Relaxed surfaces of TiW3N4 (Pm-3m)

Miller indices refer to the conventional cell with roughly a = 4.3 Å. A slab's termination, or an adsorbate's site, needn't be the most stable one. Unless it was free, the lattice is the bulk crystal's, which may come from another functional.

A (310) slab (32 N, 8 Ti and 24 W atoms), relaxed in r2SCAN with the first 24 atoms held:
64
Lattice="4.3053 0 0 0 13.6144 0 0 0 24.9508" pbc="T T F"
N 0 3.404 10.774
W 2.153 3.404 10.774
N 0 10.211 10.774
W 2.153 10.211 10.774
Ti 0 1.361 11.454
N 2.153 1.361 11.454
W 0 8.169 11.454
N 2.153 8.169 11.454
N 0 6.126 12.135
W 2.153 6.126 12.135
N 0 12.934 12.135
W 2.153 12.934 12.135
W 0 4.084 12.816
N 2.153 4.084 12.816
Ti 0 10.892 12.816
N 2.153 10.892 12.816
N 0 2.042 13.496
W 2.153 2.042 13.496
N 0 8.849 13.496
W 2.153 8.849 13.496
W 0 0 14.177
N 2.153 0 14.177
Ti 0 6.807 14.177
N 2.153 6.807 14.177
N 2.153 6.435 7.163
N 0 4.481 7.519
N 2.153 13.479 7.492
W 0 6.445 7.566
Ti 0 13.407 7.661
N 2.153 2.733 7.762
N 0 11.452 7.934
W 2.153 4.592 8.254
W 2.153 11.604 8.425
N 2.153 9.538 8.743
W 0 2.921 8.815
W 2.153 7.553 8.813
Ti 0 9.65 8.86
W 2.153 1.154 9.178
N 0 0.756 9.4
N 0 7.567 9.354
N 2.153 12.893 10.018
Ti 0 5.447 10.064
N 2.153 5.89 10.065
W 0 12.225 10.11
N 0 4.652 14.808
N 0 11.529 14.783
W 2.153 4.525 14.934
W 2.153 11.414 14.873
N 2.153 2.429 15.641
W 0 9.361 15.605
Ti 0 2.475 15.665
N 2.153 8.897 15.788
W 2.153 0.222 16.202
W 2.153 6.911 16.27
N 0 7.417 16.31
N 0 0.59 16.353
W 0 5.347 16.645
Ti 0 12.163 16.687
W 2.153 10.348 17.271
W 2.153 3.619 17.361
N 0 3.456 17.506
N 0 10.214 17.487
N 2.153 12.269 17.453
N 2.153 5.512 17.79

A (310) slab (32 N, 8 Ti and 24 W atoms), relaxed in r2SCAN with the first 20 atoms held:
64
Lattice="4.3053 0 0 0 13.6144 0 0 0 25.6315" pbc="T T F"
N 0 2.042 11.454
W 2.153 2.042 11.454
N 0 8.849 11.454
W 2.153 8.849 11.454
W 0 0 12.135
N 2.153 0 12.135
Ti 0 6.807 12.135
N 2.153 6.807 12.135
N 0 4.765 12.816
W 2.153 4.765 12.816
N 0 11.572 12.816
W 2.153 11.572 12.816
Ti 0 2.723 13.496
N 2.153 2.723 13.496
W 0 9.53 13.496
N 2.153 9.53 13.496
N 0 0.681 14.177
W 2.153 0.681 14.177
N 0 7.488 14.177
W 2.153 7.488 14.177
N 2.153 12.036 7.171
N 0 0.566 7.462
W 2.153 0.328 7.633
N 2.153 5.452 8.201
W 0 12.235 8.269
Ti 0 5.434 8.392
N 0 10.157 8.456
N 0 3.455 8.592
W 2.153 10.623 8.681
W 2.153 3.527 9.053
Ti 0 1.619 9.244
N 2.153 8.608 9.2
N 2.153 1.389 9.387
W 0 8.405 9.469
W 2.153 6.613 9.935
W 2.153 12.901 10.039
N 0 13.072 10.1
N 0 6.191 10.179
Ti 0 10.979 10.616
N 2.153 4.705 10.747
W 0 4.033 10.793
N 2.153 10.868 10.772
Ti 0 12.246 14.75
N 2.153 5.549 14.892
N 2.153 11.64 14.899
W 0 5.338 15.01
N 0 3.251 15.539
W 2.153 3.507 15.599
N 0 10.087 15.603
Ti 0 8.016 16.12
W 2.153 9.994 16.129
N 2.153 1.387 16.247
N 2.153 7.956 16.242
W 2.153 12.888 16.508
W 0 1.058 16.615
W 2.153 5.846 16.934
N 0 6.211 17.105
Ti 0 4.167 17.414
W 0 11.213 17.381
N 2.153 11.107 17.736
N 0 13.113 17.745
W 2.153 2.506 18.031
N 0 2.281 18.248
N 2.153 4.409 18.326

A (211) slab (24 N, 6 Ti and 18 W atoms), relaxed in r2SCAN with the first 20 atoms held:
48
Lattice="6.0885 0 0 0 7.4569 0 0 0 25.2857" pbc="T T F"
N 1.522 1.243 10.885
N 4.566 1.243 10.885
W 1.522 4.971 10.885
W 4.566 4.971 10.885
W 0 0 11.764
Ti 3.044 0 11.764
N 0 3.728 11.764
N 3.044 3.728 11.764
W 1.522 2.486 12.643
W 4.566 2.486 12.643
N 1.522 6.214 12.643
N 4.566 6.214 12.643
N 0 1.243 13.522
N 3.044 1.243 13.522
Ti 0 4.971 13.522
W 3.044 4.971 13.522
W 1.522 0 14.4
W 4.566 0 14.4
N 1.522 3.728 14.4
N 4.566 3.728 14.4
N 4.627 5.715 7.435
N 3.029 0.873 8.224
N 0.107 1.076 8.157
W 4.719 7.419 8.198
Ti 3.123 4.829 8.58
W 6.063 4.865 8.716
N 1.565 3.561 9.124
N 4.499 3.48 9.218
W 1.456 7.276 9.302
W 3.02 2.118 9.672
Ti 0.069 2.275 9.748
N 5.621 6.556 9.795
N 3.069 6.172 10.062
Ti 2.963 2.494 15.208
N 0.03 6.35 15.217
W 0.015 2.831 15.513
N 2.693 5.641 15.656
N 1.323 1.317 15.996
N 4.63 1.361 16.016
W 4.654 5.107 15.998
W 3.058 0.051 16.651
Ti 0.097 0.041 16.971
N 0.325 4.173 17.068
W 2.177 4.98 17.454
W 4.347 2.709 17.572
W 1.51 2.489 17.673
N 1.529 6.687 17.989
N 2.931 3.565 18.632
